Relaxed structures from a DFT study of Hf(NEt2)4 adsorbed on amorphous Al2O3 with 7.2 OH per nm²

They can include metastable forms and reference structures, such as a clean host or a free molecule. Learned potentials proposed many of the starting structures, and made any amorphous part.

A slab (Al72C16H68HfN4O122), relaxed in r2SCAN+rVV10 with the first 104 atoms held:
283
Lattice="14.9465 0 0 -0.4733 14.8365 0 0 0 36" pbc="T T F"
H 10.179 3.767 5
H 2.469 11.185 5
H 1.038 0.044 5.199
H 8.275 7.462 5.199
H 3.041 3.541 5.731
H 10.277 10.959 5.731
O 0.355 0.411 5.761
O 10.582 3.503 5.829
O 7.592 7.829 5.761
O 2.872 10.921 5.829
H 12.92 3.476 6.071
H 5.21 10.895 6.071
O 3.419 3.941 6.52
O 10.655 11.36 6.52
H 5.532 0.909 6.611
H 12.769 8.327 6.611
O 12.959 4.206 6.703
H 6.51 6.627 6.696
O 5.249 11.624 6.703
H 13.746 14.045 6.696
O 0.907 3.279 6.923
O 9.609 5.759 6.856
O 8.144 10.697 6.923
O 1.899 13.177 6.856
O 2.869 1.349 7.008
O 5.553 1.782 7.013
O 10.105 8.767 7.008
O 12.79 9.2 7.013
O 9.796 0.95 7.106
Al 0.861 1.464 7.097
Al 9.611 2.621 7.104
O 7.967 3.343 7.13
Al 11.228 4.802 7.081
O 2.086 8.368 7.106
Al 8.097 8.883 7.097
Al 1.901 10.039 7.104
O 0.257 10.761 7.13
Al 3.518 12.22 7.081
O 6.423 5.827 7.281
O 13.659 13.245 7.281
Al 8.091 5.105 7.485
Al 0.382 12.523 7.485
Al 4.02 2.601 7.626
O 11.853 6.381 7.639
Al 11.257 10.019 7.626
O 4.143 13.8 7.639
O 14.057 1.818 7.656
O 6.348 9.236 7.656
Al 2.06 4.405 7.78
Al 10.14 7.227 7.85
Al 9.296 11.824 7.78
Al 2.43 14.646 7.85
Al 14.329 3.701 7.858
Al 6.62 11.12 7.858
O 3.364 5.818 8.201
O 10.601 13.236 8.201
Al 6.812 2.434 8.336
O 10.482 3.667 8.326
Al 14.049 9.853 8.336
O 2.772 11.086 8.326
Al 10.332 0.011 8.432
O 1.192 0.202 8.424
Al 2.622 7.429 8.432
O 8.428 7.62 8.424
O 5.396 3.583 8.509
O 0.506 5.039 8.528
Al 5.085 5.312 8.5
O 12.633 11.001 8.509
O 7.743 12.458 8.528
Al 12.322 12.73 8.5
O 2.82 3.28 8.972
O 10.057 10.698 8.972
Al 12.64 7.015 9.114
Al 4.93 14.433 9.114
O 6.635 0.832 9.174
Al 13.199 1.683 9.16
O 8.344 5.219 9.245
O 13.872 8.251 9.174
Al 5.489 9.102 9.16
O 0.634 12.637 9.245
O 11.574 0.961 9.329
O 3.864 8.38 9.329
O 13.266 3.426 9.36
O 5.556 10.844 9.36
O 3.74 0.205 9.503
O 10.977 7.623 9.503
O 8.234 2.634 9.619
O 0.524 10.053 9.619
Al 7.493 6.851 9.739
O 1.411 7.275 9.674
Al -0.216 14.27 9.739
O 8.648 14.694 9.674
Al 9.451 3.925 9.782
Al 1.741 11.344 9.782
O 5.783 6.028 9.955
O 13.02 13.446 9.955
O 13.334 5.786 10.122
O 5.624 13.205 10.122
Al 0.323 5.853 10.183
Al 7.559 13.271 10.183
O 14.385 0.993 10.252
O 6.675 8.411 10.252
Al 7.978 1.094 10.604
Al 0.268 8.512 10.604
Al 2.664 3.56 10.645
Al 9.895 10.974 10.639
Al 12.512 4.325 10.703
Al 4.803 11.744 10.697
O 3.004 11.884 10.944
O 10.704 4.467 10.953
Al 2.939 0.418 11.086
Al 11.048 0.923 11.081
Al 10.178 7.831 11.088
Al 3.339 8.342 11.083
O 1.132 4.371 11.212
O 8.621 6.935 11.211
O 8.359 11.79 11.194
O 0.91 14.361 11.198
O 4.008 4.339 11.507
O 11.237 11.757 11.498
O 9.547 1.7 11.57
O 2.834 2.104 11.573
O 0.147 6.922 11.621
O 1.839 9.123 11.573
O 10.057 9.523 11.581
O 7.387 14.336 11.622
O 12.353 2.054 11.65
Al 5.185 5.749 11.689
O 4.65 9.476 11.654
Al 12.416 13.17 11.684
O 6.644 1.695 11.77
O 13.881 9.116 11.777
Al 13.948 1.248 11.895
Al 6.237 8.661 11.898
O 3.729 6.926 12.066
O 10.957 14.342 12.065
O 11.381 7.194 12.179
O 3.667 14.612 12.184
O 6.65 4.773 12.324
O 13.862 12.188 12.344
O 12.696 4.546 12.511
O 6.233 7.071 12.536
O 4.993 11.959 12.51
O 13.459 14.489 12.521
Al 7.822 6.291 12.71
Al 0.108 13.726 12.697
Al 5.425 0.793 12.783
Al 6.65 3.113 12.831
Al 10.842 4.876 12.809
Al 12.669 8.197 12.783
Al 13.877 10.528 12.843
Al 3.13 12.302 12.795
Al 0.705 3.808 12.906
Al 7.918 11.26 12.875
O 14.457 2.526 12.952
O 6.767 9.933 12.966
Al 10.895 10.833 13.033
Al 3.667 3.415 13.051
Al 9.488 2.062 13.311
Al 0.353 6.864 13.325
Al 1.775 9.476 13.317
O 1.396 12.574 13.259
Al 7.587 14.299 13.325
O 9.113 5.17 13.351
O 5.071 2.453 13.495
Al 12.562 2.805 13.453
O 10.8 3.182 13.533
O 12.291 9.863 13.498
Al 4.846 10.227 13.455
O 3.087 10.605 13.535
H 0.981 11.672 13.564
H 8.691 4.252 13.659
O 8.084 2.94 13.798
O 2.075 3.07 13.812
O 0.122 5.192 13.81
O 0.368 10.353 13.816
O 9.282 10.527 13.794
O 7.35 12.624 13.808
O 1.306 0.044 13.908
O 9.506 0.34 13.888
O 3.942 5.079 13.912
Al 3.511 6.979 13.941
O 13.638 7.213 13.92
O 8.564 7.463 13.927
O 1.796 7.753 13.882
O 11.139 12.496 13.905
Al 10.747 14.403 13.937
O 5.925 14.641 13.912
Al 13.17 5.434 14.095
Al 5.456 12.872 14.082
O 12.317 1.107 14.171
O 4.61 8.532 14.165
O 11.391 5.763 14.345
O 3.677 13.187 14.335
Al 8.757 9.051 14.662
Al 1.609 1.594 14.778
Al 2.196 14.046 14.848
O 13.111 3.798 14.943
H 4.008 5.007 14.88
Al 9.859 6.508 14.866
O 5.397 11.237 14.947
H 11.175 12.418 14.873
H 12.758 0.973 15.019
H 5.093 8.349 14.979
H 13.929 3.391 15.311
O 10.25 8.291 15.391
H 6.199 10.845 15.351
O 2.906 0.773 15.643
H 13.245 12.101 15.598
O 0.264 2.211 15.739
O 3.621 6.671 15.694
H 1.179 12.118 15.722
O 10.85 14.087 15.7
O 7.54 9.584 15.787
H 10.85 8.578 16.078
O 1.505 12.943 16.103
H 12.193 10.835 16.244
O 9.174 5.857 16.299
H 3.236 7.298 16.306
H 10.39 14.688 16.286
H 2.317 9.494 16.403
H 13.95 10.715 16.434
H 2.988 11.115 16.353
C 13.106 11.409 16.435
H 13.728 14.323 16.369
H 5.25 0.511 16.541
H 9.234 4.921 16.488
H 7.41 9.08 16.592
H 0.412 2.254 16.685
H 4.722 9.446 16.85
C 2.747 10.295 17.032
H 2.981 0.041 17.202
H 3.977 13.047 17.208
H 6.051 14.329 17.24
C 14.056 14.359 17.42
H 0.113 14.824 17.369
C 5.589 0.015 17.452
C 4.053 9.787 17.642
H 13.492 1.406 17.727
C 13.016 12.179 17.749
H 12.11 12.794 17.732
C 4.077 13.854 17.944
N 1.738 10.716 18.01
N 14.183 13.019 17.973
N 2.713 14.427 18.127
C 13.614 0.441 18.224
H 5.807 0.778 18.201
H 1.446 8.661 18.235
H 4.569 10.584 18.183
H 3.893 8.956 18.331
Hf 1.194 12.679 18.308
H 12.149 14.834 18.324
H 14.147 9.611 18.507
H 3.616 1.602 18.577
H 12.91 11.48 18.583
C 1.334 9.575 18.837
H 4.392 13.391 18.881
C 3.13 0.749 19.061
H 14.011 0.607 19.227
H 2.072 1.008 19.165
C -0.097 9.633 19.342
H 2.011 9.449 19.696
H -0.276 10.537 19.926
H 3.336 11.169 19.924
H 14.644 8.771 19.98
H 4.803 0.313 20.375
C 3.73 0.505 20.429
N 1.055 12.631 20.387
H 13.985 13.19 20.372
H 3.921 12.603 20.782
C 3.34 11.686 20.884
H 2.768 14.502 20.92
H 3.585 1.393 21.046
H 0.715 0.387 21.117
C -0.149 13.092 21.093
C 1.928 11.975 21.361
H 3.856 11.05 21.606
H 1.456 11.027 21.675
H 14.491 12.322 21.82
C 0.02 14.421 21.825
H 1.995 12.579 22.277
H 14.049 14.685 22.357
H 0.829 14.39 22.557

A slab (Al72C16H68HfN4O122), relaxed in r2SCAN+rVV10 with the first 104 atoms held:
283
Lattice="14.9465 0 0 -0.4733 14.8365 0 0 0 36" pbc="T T F"
H 10.179 3.767 5
H 2.469 11.185 5
H 1.038 0.044 5.199
H 8.275 7.462 5.199
H 3.041 3.541 5.731
H 10.277 10.959 5.731
O 0.355 0.411 5.761
O 10.582 3.503 5.829
O 7.592 7.829 5.761
O 2.872 10.921 5.829
H 12.92 3.476 6.071
H 5.21 10.895 6.071
O 3.419 3.941 6.52
O 10.655 11.36 6.52
H 5.532 0.909 6.611
H 12.769 8.327 6.611
O 12.959 4.206 6.703
H 6.51 6.627 6.696
O 5.249 11.624 6.703
H 13.746 14.045 6.696
O 0.907 3.279 6.923
O 9.609 5.759 6.856
O 8.144 10.697 6.923
O 1.899 13.177 6.856
O 2.869 1.349 7.008
O 5.553 1.782 7.013
O 10.105 8.767 7.008
O 12.79 9.2 7.013
O 9.796 0.95 7.106
Al 0.861 1.464 7.097
Al 9.611 2.621 7.104
O 7.967 3.343 7.13
Al 11.228 4.802 7.081
O 2.086 8.368 7.106
Al 8.097 8.883 7.097
Al 1.901 10.039 7.104
O 0.257 10.761 7.13
Al 3.518 12.22 7.081
O 6.423 5.827 7.281
O 13.659 13.245 7.281
Al 8.091 5.105 7.485
Al 0.382 12.523 7.485
Al 4.02 2.601 7.626
O 11.853 6.381 7.639
Al 11.257 10.019 7.626
O 4.143 13.8 7.639
O 14.057 1.818 7.656
O 6.348 9.236 7.656
Al 2.06 4.405 7.78
Al 10.14 7.227 7.85
Al 9.296 11.824 7.78
Al 2.43 14.646 7.85
Al 14.329 3.701 7.858
Al 6.62 11.12 7.858
O 3.364 5.818 8.201
O 10.601 13.236 8.201
Al 6.812 2.434 8.336
O 10.482 3.667 8.326
Al 14.049 9.853 8.336
O 2.772 11.086 8.326
Al 10.332 0.011 8.432
O 1.192 0.202 8.424
Al 2.622 7.429 8.432
O 8.428 7.62 8.424
O 5.396 3.583 8.509
O 0.506 5.039 8.528
Al 5.085 5.312 8.5
O 12.633 11.001 8.509
O 7.743 12.458 8.528
Al 12.322 12.73 8.5
O 2.82 3.28 8.972
O 10.057 10.698 8.972
Al 12.64 7.015 9.114
Al 4.93 14.433 9.114
O 6.635 0.832 9.174
Al 13.199 1.683 9.16
O 8.344 5.219 9.245
O 13.872 8.251 9.174
Al 5.489 9.102 9.16
O 0.634 12.637 9.245
O 11.574 0.961 9.329
O 3.864 8.38 9.329
O 13.266 3.426 9.36
O 5.556 10.844 9.36
O 3.74 0.205 9.503
O 10.977 7.623 9.503
O 8.234 2.634 9.619
O 0.524 10.053 9.619
Al 7.493 6.851 9.739
O 1.411 7.275 9.674
Al -0.216 14.27 9.739
O 8.648 14.694 9.674
Al 9.451 3.925 9.782
Al 1.741 11.344 9.782
O 5.783 6.028 9.955
O 13.02 13.446 9.955
O 13.334 5.786 10.122
O 5.624 13.205 10.122
Al 0.323 5.853 10.183
Al 7.559 13.271 10.183
O 14.385 0.993 10.252
O 6.675 8.411 10.252
Al 7.978 1.094 10.604
Al 0.268 8.512 10.604
Al 2.665 3.559 10.64
Al 9.906 10.982 10.642
Al 12.506 4.33 10.706
Al 4.797 11.749 10.707
O 10.702 4.45 10.958
O 2.992 11.867 10.96
Al 2.948 0.417 11.093
Al 11.058 0.914 11.079
Al 10.183 7.839 11.093
Al 3.343 8.329 11.079
O 1.133 4.379 11.195
O 8.621 6.957 11.203
O 8.369 11.792 11.197
O 0.913 14.372 11.203
O 4.019 4.331 11.49
O 11.253 11.757 11.511
O 9.554 1.699 11.566
O 2.834 2.111 11.584
O 0.145 6.92 11.619
O 1.841 9.124 11.559
O 10.075 9.534 11.585
O 7.387 14.336 11.618
O 12.363 2.032 11.666
Al 5.189 5.748 11.691
O 4.65 9.443 11.67
Al 12.434 13.171 11.685
O 6.68 1.687 11.806
O 13.914 9.109 11.812
Al 13.964 1.23 11.903
Al 6.248 8.639 11.9
O 3.707 6.91 12.065
O 10.956 14.333 12.067
O 11.395 7.217 12.177
O 3.686 14.629 12.179
O 6.668 4.763 12.292
O 13.899 12.187 12.305
O 12.692 4.527 12.515
O 6.232 7.046 12.527
O 4.987 11.938 12.513
O 13.478 14.471 12.525
Al 7.851 6.292 12.716
Al 0.15 13.717 12.722
Al 5.434 0.777 12.806
Al 6.615 3.128 12.795
Al 10.81 4.863 12.833
Al 12.666 8.201 12.811
Al 13.846 10.55 12.801
Al 3.108 12.272 12.838
Al 0.687 3.834 12.875
Al 7.922 11.238 12.877
O 14.48 2.516 12.953
Al 3.667 3.415 13.032
O 6.773 9.914 12.957
Al 10.887 10.829 13.046
Al 9.523 2.038 13.296
Al 0.339 6.863 13.323
Al 1.803 9.46 13.289
Al 7.582 14.275 13.319
O 9.148 5.237 13.363
O 1.446 12.659 13.372
O 5.077 2.457 13.495
Al 12.571 2.798 13.454
O 12.306 9.882 13.504
Al 4.858 10.197 13.458
O 10.802 3.165 13.555
O 3.093 10.57 13.558
O 8.096 2.983 13.801
O 2.062 3.127 13.793
H 8.501 3.939 13.817
O 0.106 5.195 13.801
O 0.383 10.407 13.802
O 9.286 10.522 13.803
H 0.789 11.361 13.824
O 7.356 12.609 13.802
O 1.276 0.091 13.941
O 9.486 0.342 13.884
O 4.011 5.066 13.881
Al 3.495 6.961 13.935
O 13.639 7.22 13.934
O 8.492 7.499 13.946
O 1.77 7.771 13.869
O 11.18 12.497 13.922
Al 10.75 14.394 13.931
O 5.936 14.632 13.926
Al 13.158 5.432 14.103
Al 5.461 12.839 14.11
O 12.319 1.094 14.161
O 4.603 8.49 14.192
O 11.405 5.755 14.356
O 3.709 13.156 14.363
Al 1.561 1.648 14.689
Al 8.739 9.057 14.713
Al 9.806 6.463 14.791
Al 2.117 13.884 14.792
O 13.124 3.781 14.946
H 4.063 5.005 14.852
O 5.435 11.18 14.921
H 11.231 12.413 14.888
H 5.14 8.318 14.977
H 12.629 0.984 15.069
O 3.073 0.853 15.312
H 13.935 3.404 15.347
H 6.243 10.781 15.324
O 10.245 8.261 15.365
O 3.453 6.563 15.658
O 10.813 14.141 15.697
O 0.391 2.238 15.83
O 7.531 9.638 15.811
H 3.635 1.072 16.055
H 10.78 8.485 16.127
O 9.159 5.798 16.255
H 3.14 7.19 16.307
O 1.466 13.29 16.279
H 10.236 14.664 16.253
H 9.47 4.94 16.538
H 8.268 12.966 16.481
H 0.182 1.691 16.589
H 1.725 12.427 16.598
H 6.321 14.481 16.591
H 7.475 9.365 16.747
H 5.647 7.822 16.808
H 2.974 9.351 16.805
H 9.712 10.679 16.879
H 10.467 12.281 16.898
H 5.791 12.805 16.872
H 6.992 6.691 17.045
H 4.103 11.476 17.162
H 5.23 10.146 17.289
C 6.386 13.63 17.274
C 6.085 7.099 17.499
C 10.238 11.404 17.504
C 7.832 13.208 17.463
H 5.362 6.289 17.614
C 3.217 9.645 17.831
C 4.386 10.628 17.806
H 11.182 10.973 17.848
H 8.413 14.066 17.851
H 8.785 7.44 18.046
H 5.927 13.915 18.223
H 9.398 9.062 18.275
H 2.323 10.099 18.262
H 3.453 8.749 18.411
N 7.971 12.092 18.37
C 8.737 8.309 18.715
C 9.362 11.79 18.695
C 6.373 7.775 18.831
N 7.371 8.846 18.754
N 4.842 11.111 19.103
H 3.358 12.576 19.075
H 5.439 8.19 19.23
H 9.823 12.647 19.216
Hf 6.83 10.757 19.387
H 9.377 10.971 19.434
H 6.687 7.013 19.561
C 3.824 11.881 19.794
H 10.299 7.532 20.006
C 9.284 7.928 20.09
H 3.011 11.23 20.15
H 8.67 7.16 20.564
H 5.161 13.351 20.655
H 9.303 8.797 20.753
H 8.098 12.969 20.91
C 4.367 12.669 20.972
H 6.564 8.426 21.386
N 7.301 11.097 21.352
H 3.571 13.259 21.429
H 5.131 9.453 21.571
H 4.787 12.009 21.733
H 9.997 11.529 21.766
C 7.976 12.316 21.779
C 6.039 9.098 22.068
C 9.341 12.096 22.43
C 6.932 10.255 22.477
H 7.33 12.862 22.487
H 9.818 13.055 22.645
H 5.739 8.514 22.94
H 7.821 9.85 22.982
H 6.411 10.87 23.231
H 9.259 11.551 23.371

A slab (Al72C16H68HfN4O122), relaxed in r2SCAN+rVV10 with the first 104 atoms held:
283
Lattice="14.9465 0 0 -0.4733 14.8365 0 0 0 36" pbc="T T F"
H 10.179 3.767 5
H 2.469 11.185 5
H 1.038 0.044 5.199
H 8.275 7.462 5.199
H 3.041 3.541 5.731
H 10.277 10.959 5.731
O 0.355 0.411 5.761
O 10.582 3.503 5.829
O 7.592 7.829 5.761
O 2.872 10.921 5.829
H 12.92 3.476 6.071
H 5.21 10.895 6.071
O 3.419 3.941 6.52
O 10.655 11.36 6.52
H 5.532 0.909 6.611
H 12.769 8.327 6.611
O 12.959 4.206 6.703
H 6.51 6.627 6.696
O 5.249 11.624 6.703
H 13.746 14.045 6.696
O 0.907 3.279 6.923
O 9.609 5.759 6.856
O 8.144 10.697 6.923
O 1.899 13.177 6.856
O 2.869 1.349 7.008
O 5.553 1.782 7.013
O 10.105 8.767 7.008
O 12.79 9.2 7.013
O 9.796 0.95 7.106
Al 0.861 1.464 7.097
Al 9.611 2.621 7.104
O 7.967 3.343 7.13
Al 11.228 4.802 7.081
O 2.086 8.368 7.106
Al 8.097 8.883 7.097
Al 1.901 10.039 7.104
O 0.257 10.761 7.13
Al 3.518 12.22 7.081
O 6.423 5.827 7.281
O 13.659 13.245 7.281
Al 8.091 5.105 7.485
Al 0.382 12.523 7.485
Al 4.02 2.601 7.626
O 11.853 6.381 7.639
Al 11.257 10.019 7.626
O 4.143 13.8 7.639
O 14.057 1.818 7.656
O 6.348 9.236 7.656
Al 2.06 4.405 7.78
Al 10.14 7.227 7.85
Al 9.296 11.824 7.78
Al 2.43 14.646 7.85
Al 14.329 3.701 7.858
Al 6.62 11.12 7.858
O 3.364 5.818 8.201
O 10.601 13.236 8.201
Al 6.812 2.434 8.336
O 10.482 3.667 8.326
Al 14.049 9.853 8.336
O 2.772 11.086 8.326
Al 10.332 0.011 8.432
O 1.192 0.202 8.424
Al 2.622 7.429 8.432
O 8.428 7.62 8.424
O 5.396 3.583 8.509
O 0.506 5.039 8.528
Al 5.085 5.312 8.5
O 12.633 11.001 8.509
O 7.743 12.458 8.528
Al 12.322 12.73 8.5
O 2.82 3.28 8.972
O 10.057 10.698 8.972
Al 12.64 7.015 9.114
Al 4.93 14.433 9.114
O 6.635 0.832 9.174
Al 13.199 1.683 9.16
O 8.344 5.219 9.245
O 13.872 8.251 9.174
Al 5.489 9.102 9.16
O 0.634 12.637 9.245
O 11.574 0.961 9.329
O 3.864 8.38 9.329
O 13.266 3.426 9.36
O 5.556 10.844 9.36
O 3.74 0.205 9.503
O 10.977 7.623 9.503
O 8.234 2.634 9.619
O 0.524 10.053 9.619
Al 7.493 6.851 9.739
O 1.411 7.275 9.674
Al -0.216 14.27 9.739
O 8.648 14.694 9.674
Al 9.451 3.925 9.782
Al 1.741 11.344 9.782
O 5.783 6.028 9.955
O 13.02 13.446 9.955
O 13.334 5.786 10.122
O 5.624 13.205 10.122
Al 0.323 5.853 10.183
Al 7.559 13.271 10.183
O 14.385 0.993 10.252
O 6.675 8.411 10.252
Al 7.978 1.094 10.604
Al 0.268 8.512 10.604
Al 2.664 3.561 10.644
Al 9.895 10.974 10.64
Al 12.512 4.325 10.702
Al 4.803 11.743 10.697
O 3.004 11.884 10.944
O 10.704 4.468 10.953
Al 2.939 0.419 11.086
Al 11.048 0.922 11.081
Al 10.178 7.831 11.088
Al 3.339 8.343 11.084
O 1.132 4.372 11.21
O 8.621 6.935 11.211
O 8.359 11.791 11.193
O 0.91 14.361 11.199
O 4.008 4.341 11.507
O 11.237 11.757 11.498
O 9.548 1.7 11.57
O 2.834 2.105 11.572
O 12.353 2.054 11.65
O 0.147 6.923 11.622
O 1.84 9.124 11.573
O 10.057 9.522 11.58
O 7.387 14.336 11.621
Al 5.185 5.751 11.689
O 4.651 9.477 11.655
Al 12.417 13.17 11.684
O 6.644 1.696 11.769
O 13.881 9.118 11.777
Al 13.947 1.248 11.895
Al 6.238 8.662 11.898
O 3.73 6.929 12.067
O 10.958 14.342 12.066
O 11.382 7.195 12.178
O 3.666 14.614 12.184
O 6.651 4.775 12.323
O 13.864 12.188 12.342
O 12.696 4.547 12.51
O 6.233 7.072 12.537
O 4.994 11.96 12.509
O 13.459 14.489 12.521
Al 7.822 6.293 12.711
Al 0.108 13.726 12.697
Al 5.425 0.795 12.784
Al 6.65 3.115 12.829
Al 10.842 4.877 12.808
Al 12.669 8.199 12.783
Al 13.88 10.529 12.844
Al 3.132 12.303 12.795
Al 0.703 3.812 12.902
Al 7.92 11.261 12.874
O 14.458 2.528 12.951
O 6.769 9.934 12.966
Al 10.898 10.836 13.035
Al 3.669 3.419 13.051
Al 9.489 2.063 13.311
Al 0.353 6.867 13.325
Al 1.777 9.478 13.318
O 1.398 12.577 13.264
Al 7.59 14.301 13.325
O 9.113 5.171 13.351
O 5.071 2.456 13.495
Al 12.562 2.807 13.453
O 10.801 3.183 13.532
O 12.292 9.865 13.499
Al 4.848 10.229 13.455
O 3.089 10.608 13.536
H 0.984 11.675 13.571
H 8.691 4.253 13.659
O 8.085 2.941 13.796
O 2.075 3.077 13.807
O 0.121 5.195 13.809
O 0.369 10.353 13.817
O 9.285 10.53 13.793
O 7.352 12.626 13.807
O 1.304 0.047 13.907
O 9.508 0.341 13.888
O 3.942 5.083 13.913
Al 3.511 6.982 13.942
O 13.637 7.215 13.92
O 8.565 7.465 13.927
O 1.797 7.755 13.883
O 11.15 12.497 13.906
Al 10.749 14.404 13.938
O 5.927 14.643 13.912
Al 13.17 5.437 14.094
Al 5.459 12.874 14.08
O 12.319 1.109 14.171
O 4.609 8.536 14.167
O 11.391 5.765 14.344
O 3.681 13.19 14.334
Al 8.76 9.054 14.661
Al 1.609 1.601 14.769
Al 2.203 14.055 14.842
O 13.111 3.801 14.942
H 4.007 5.011 14.882
Al 9.86 6.51 14.866
O 5.4 11.239 14.945
H 11.191 12.418 14.874
H 12.772 0.972 15.013
H 5.082 8.357 14.989
H 13.93 3.395 15.309
H 6.202 10.849 15.348
O 10.252 8.292 15.39
O 2.916 0.788 15.624
H 13.281 12.101 15.609
O 0.268 2.217 15.736
O 3.622 6.677 15.696
H 1.209 12.129 15.749
O 10.85 14.085 15.7
O 7.544 9.589 15.787
H 10.854 8.582 16.074
O 1.523 12.966 16.113
O 9.175 5.858 16.3
H 3.233 7.303 16.306
H 12.241 10.828 16.261
H 10.401 14.694 16.287
H 3.039 11.17 16.39
C 13.148 11.412 16.45
H 13.751 14.319 16.355
H 5.254 0.581 16.517
H 9.235 4.923 16.487
H 2.379 9.546 16.462
H 13.998 10.726 16.452
H 7.417 9.087 16.593
H 0.422 2.273 16.68
H 4.787 9.519 16.895
C 2.808 10.357 17.081
H 2.992 0.092 17.179
H 4.011 13.12 17.228
H 6.067 14.43 17.238
H 0.591 0.014 17.363
C 5.597 0.108 17.438
C 14.066 14.373 17.409
H 13.476 1.411 17.68
C 4.12 9.864 17.688
H 12.135 12.787 17.746
C 13.051 12.186 17.761
C 4.099 13.943 17.947
N 14.206 13.042 17.981
N 1.803 10.784 18.06
N 2.725 14.499 18.115
C 13.604 0.453 18.191
H 5.803 0.889 18.172
H 4.634 10.67 18.217
H 12.617 -0.001 18.287
H 1.547 8.73 18.332
Hf 1.223 12.742 18.324
H 3.97 9.038 18.386
H 3.596 1.691 18.52
H 14.234 9.65 18.59
H 12.956 11.488 18.597
C 1.422 9.656 18.914
H 4.418 13.503 18.893
C 3.123 0.841 19.023
H 2.06 1.086 19.12
H 13.988 0.639 19.197
C -0.009 9.701 19.422
H 2.104 9.56 19.773
H -0.201 10.615 19.987
H 3.393 11.32 19.96
H -0.199 8.85 20.08
H 4.799 0.46 20.349
C 3.724 0.64 20.397
N 1.086 12.735 20.405
H 14.007 13.257 20.376
H 3.956 12.767 20.81
C 3.387 11.842 20.917
H 2.772 14.644 20.909
H 3.569 1.542 20.991
H 0.701 0.488 21.083
C -0.126 13.187 21.1
C 1.971 12.113 21.39
H 3.912 11.218 21.643
H 1.517 11.163 21.722
H 14.526 12.427 21.841
C 0.017 14.533 21.806
H 2.026 12.736 22.295
H 14.04 14.791 22.329
H 0.824 14.531 22.541
